Relaxed surfaces of La2Ni3Ge (R-3m)

Miller indices refer to the conventional cell with roughly a = 5.6 Å, c = 11.8 Å. A slab's termination, or an adsorbate's site, needn't be the most stable one. Unless it was free, the lattice is the bulk crystal's, which may come from another functional.

A (0001) slab (6 Ge, 12 La and 18 Ni atoms), relaxed in RPBE with the first 18 atoms held:
36
Lattice="5.5179 0 0 0 9.5574 0 0 0 28.1716" pbc="T T F"
La 2.759 1.593 11.447
La 0 6.372 11.447
Ge 0 3.186 11.997
Ge 2.759 7.964 11.997
La 0 0 12.547
La 2.759 4.779 12.547
Ni 2.759 0 14.086
Ni 1.379 2.389 14.086
Ni 4.138 2.389 14.086
Ni 0 4.779 14.086
Ni 1.379 7.168 14.086
Ni 4.138 7.168 14.086
La 0 0 15.625
La 2.759 4.779 15.625
Ge 2.759 1.593 16.174
Ge 0 6.372 16.174
La 0 3.186 16.724
La 2.759 7.964 16.724
La 2.759 1.832 8.311
La 0 6.42 8.337
Ge 0 0.123 8.353
Ni 0 1.938 9.872
Ni 1.431 4.09 9.93
Ni 4.087 4.09 9.93
Ni 2.759 6.308 9.921
Ni 1.479 8.609 9.882
Ni 4.039 8.609 9.882
Ni 1.431 5.468 18.242
Ni 4.087 5.468 18.242
Ni 1.479 0.949 18.289
Ni 4.039 0.949 18.289
Ni 2.759 3.249 18.25
Ni 0 7.62 18.3
La 0 3.137 19.835
Ge 0 9.434 19.819
La 2.759 7.725 19.861
